Relaxed crystal structures

S (R-3), relaxed in rev-vdW-DF2:
{"group": "R-3", "cell": {"a": 10.636, "c": 4.192}, "sites": [["S", "18f", 0.0423, 0.1945, 0.1084]]}

S8O (P-1), relaxed in rev-vdW-DF2:
{"group": "P-1", "cell": {"a": 7.006, "b": 7.643, "c": 9.772, "alpha": 67.59, "beta": 71.39, "gamma": 65.64}, "sites": [["S", "2i", 0.0585, -0.236, -0.1045], ["S", "2i", -0.05, 0.1059, -0.2088], ["S", "2i", -0.3658, 0.1655, -0.1298], ["S", "2i", -0.5112, 0.1709, -0.2912], ["S", "2i", -0.5068, -0.1169, -0.252], ["S", "2i", -0.2714, -0.238, -0.4141], ["S", "2i", -0.012, -0.4461, -0.3101], ["S", "2i", 0.1882, -0.306, -0.3309], ["O", "2i", -0.1427, -0.2833, -0.0391]]}

(S6)(NH3) (P1), relaxed in rev-vdW-DF2:
{"group": "P1", "cell": {"a": 6.559, "b": 6.69, "c": 4.152, "alpha": 86.96, "beta": 100.61, "gamma": 97.52}, "sites": [["S", "1a", 0.296, 0.102, 0.146], ["S", "1a", 0.0877, 0.2747, -0.1511], ["S", "1a", -0.1951, 0.1918, 0.0028], ["S", "1a", -0.2927, -0.0932, -0.2052], ["S", "1a", -0.0882, -0.2711, 0.0832], ["S", "1a", 0.1979, -0.183, -0.0649], ["N", "1a", 0.4756, 0.4708, 0.4188], ["H", "1a", 0.5264, 0.5832, 0.2645], ["H", "1a", 0.6014, 0.4316, 0.585], ["H", "1a", 0.3778, 0.5306, 0.5434]]}

(CH5N)(S6)2 (P1), relaxed in rev-vdW-DF2:
{"group": "P1", "cell": {"a": 6.371, "b": 13.774, "c": 4.19, "alpha": 88.04, "beta": 102.79, "gamma": 74.1}, "sites": [["S", "1a", 0.2647, 0.0474, 0.1833], ["S", "1a", -0.0325, 0.1384, -0.1333], ["S", "1a", -0.2822, 0.0894, 0.0038], ["S", "1a", -0.2575, -0.0497, -0.1954], ["S", "1a", 0.0337, -0.1422, 0.1251], ["S", "1a", 0.2897, -0.0937, -0.0084], ["S", "1a", 0.0257, -0.3589, -0.1939], ["S", "1a", -0.2613, -0.2635, -0.5179], ["S", "1a", -0.5201, -0.3095, -0.3842], ["S", "1a", -0.4929, -0.4477, -0.5821], ["S", "1a", -0.2054, -0.5453, -0.2652], ["S", "1a", 0.0541, -0.4987, -0.3881], ["N", "1a", 0.2718, 0.2439, 0.4067], ["C", "1a", 0.4308, 0.2982, 0.3545], ["H", "1a", 0.3151, 0.2108, 0.644], ["H", "1a", 0.1107, 0.2909, 0.362], ["H", "1a", 0.3729, 0.3393, 0.1061], ["H", "1a", 0.5967, 0.2435, 0.3718], ["H", "1a", 0.4552, 0.354, 0.5334]]}

S8O (Pca21), relaxed in rev-vdW-DF2:
{"group": "Pca2_1", "cell": {"a": 13.184, "b": 8.002, "c": 7.935}, "sites": [["S", "4a", 0.022, 0.0301, 0], ["S", "4a", 0.0327, 0.5363, 0.4928], ["S", "4a", 0.093, 0.1387, 0.5708], ["S", "4a", 0.0945, 0.3233, 0.388], ["S", "4a", 0.121, 0.4499, 0.9203], ["S", "4a", 0.1455, 0.9884, 0.1425], ["S", "4a", 0.2043, 0.5623, 0.1005], ["S", "4a", 0.2365, 0.8128, 0.978], ["O", "4a", 0.1807, 0.8081, 0.8139]]}
